Relaxed crystal structures

MgIr3B2 (P6222), relaxed in r2SCAN:
{"group": "P6_222", "cell": {"a": 5.275, "c": 9.352}, "sites": [["Mg", "3a", 0, 0, 0], ["Ir", "6f", 0.5, 0, 0.2024], ["Ir", "3d", 0.5, 0, 0.5], ["B", "6i", 0.3835, 0.767, 0]]}

MgCo3B2 (P6222), no spin, relaxed in r2SCAN:
{"group": "P6_222", "cell": {"a": 4.808, "c": 8.67}, "sites": [["Mg", "3a", 0, 0, 0], ["Co", "6f", 0.5, 0, 0.2028], ["Co", "3d", 0.5, 0, 0.5], ["B", "6i", 0.3858, 0.7716, 0]]}

MgIr3B2 (P6/mmm), relaxed in r2SCAN:
{"group": "P6/mmm", "cell": {"a": 5.546, "c": 2.888}, "sites": [["Mg", "1a", 0, 0, 0], ["Ir", "3g", 0.5, 0, 0.5], ["B", "2c", "1/3", "2/3", 0]]}

MgB4 (Imma), relaxed in r2SCAN:
{"group": "Imma", "cell": {"a": 4.131, "b": 5.374, "c": 7.661}, "sites": [["Mg", "4e", 0, 0.25, 0.0492], ["B", "8g", 0.25, 0.591, 0.25], ["B", "8h", 0, 0.0834, 0.3901]]}

Mg2Ir2BeB (P3212), relaxed in r2SCAN:
{"group": "P3_212", "cell": {"a": 5.362, "c": 9.599}, "sites": [["Mg", "3a", -0.0108, 0.0108, "2/3"], ["Mg", "3b", 0.5201, 0.4799, "1/6"], ["Ir", "6c", 0.4428, -0.0327, 0.5416], ["B", "3a", 0.3874, 0.6126, "2/3"], ["Be", "3a", 0.5945, 0.4055, "2/3"]]}

MgIr5Be2B2 (Cmmm), relaxed in r2SCAN:
{"group": "Cmmm", "cell": {"a": 5.467, "b": 15.216, "c": 2.872}, "sites": [["Mg", "2a", 0, 0, 0], ["Ir", "2c", 0.5, 0, 0.5], ["Ir", "8q", 0.2412, 0.1557, 0.5], ["B", "4i", 0, 0.3927, 0], ["Be", "4i", 0, 0.2545, 0]]}

MgIr5Al2B2 (Cmmm), relaxed in r2SCAN:
{"group": "Cmmm", "cell": {"a": 5.593, "b": 16.145, "c": 2.909}, "sites": [["Mg", "2a", 0, 0, 0], ["Ir", "2c", 0.5, 0, 0.5], ["Ir", "8q", 0.2491, 0.1487, 0.5], ["B", "4i", 0, 0.3997, 0], ["Al", "4i", 0, 0.2504, 0]]}

MgIr5B4 (Immm), relaxed in r2SCAN:
{"group": "Immm", "cell": {"a": 5.524, "b": 15.132, "c": 2.892}, "sites": [["Mg", "2a", 0, 0, 0], ["Ir", "2d", 0.5, 0, 0.5], ["Ir", "8n", 0.2437, 0.3362, 0], ["B", "4h", 0, 0.3952, 0.5], ["B", "4g", 0, 0.2218, 0]]}

MgIr5B4 (Cmmm), relaxed in r2SCAN:
{"group": "Cmmm", "cell": {"a": 5.518, "b": 15.85, "c": 2.92}, "sites": [["Mg", "2a", 0, 0, 0], ["Ir", "2c", 0.5, 0, 0.5], ["Ir", "8q", 0.2547, 0.1537, 0.5], ["B", "4i", 0, 0.3972, 0], ["B", "4j", 0, 0.2483, 0.5]]}

MgIr5B4 (Cmmm), relaxed in r2SCAN:
{"group": "Cmmm", "cell": {"a": 5.625, "b": 15.518, "c": 2.871}, "sites": [["Mg", "2a", 0, 0, 0], ["Ir", "2c", 0.5, 0, 0.5], ["Ir", "8q", 0.2446, 0.1536, 0.5], ["B", "4i", 0, 0.3941, 0], ["B", "4e", 0.25, 0.25, 0]]}

MgIr5B3 (Imm2), relaxed in r2SCAN:
{"group": "Imm2", "cell": {"a": 5.509, "b": 2.863, "c": 14.431}, "sites": [["Mg", "2a", 0, 0, 0], ["Ir", "2a", 0, 0, 0.4949], ["Ir", "4c", 0.2612, 0, 0.3337], ["Ir", "4c", 0.2477, 0, 0.6611], ["B", "2b", 0, 0.5, 0.3779], ["B", "2b", 0, 0.5, 0.6042], ["B", "2a", 0, 0, 0.2225]]}

MgIr5Zn2B2 (Cmmm), relaxed in r2SCAN:
{"group": "Cmmm", "cell": {"a": 5.482, "b": 16.585, "c": 2.878}, "sites": [["Mg", "2a", 0, 0, 0], ["Ir", "2c", 0.5, 0, 0.5], ["Ir", "8q", 0.2359, 0.1384, 0.5], ["B", "4i", 0, 0.4, 0], ["Zn", "4i", 0, 0.2521, 0]]}

MgIr5Be2B2 (Cmmm), relaxed in PBEsol:
{"group": "Cmmm", "cell": {"a": 5.455, "b": 15.17, "c": 2.861}, "sites": [["Mg", "2a", 0, 0, 0], ["Ir", "2c", 0.5, 0, 0.5], ["Ir", "8q", 0.2408, 0.1558, 0.5], ["B", "4i", 0, 0.3926, 0], ["Be", "4i", 0, 0.2543, 0]]}

MgIrB (P6222), relaxed in PBEsol:
{"group": "P6_222", "cell": {"a": 5.26, "c": 9.408}, "sites": [["Mg", "3a", 0, 0, 0], ["Ir", "6f", 0.5, 0, 0.211], ["Mg", "3d", 0.5, 0, 0.5], ["B", "6i", 0.397, 0.794, 0]]}
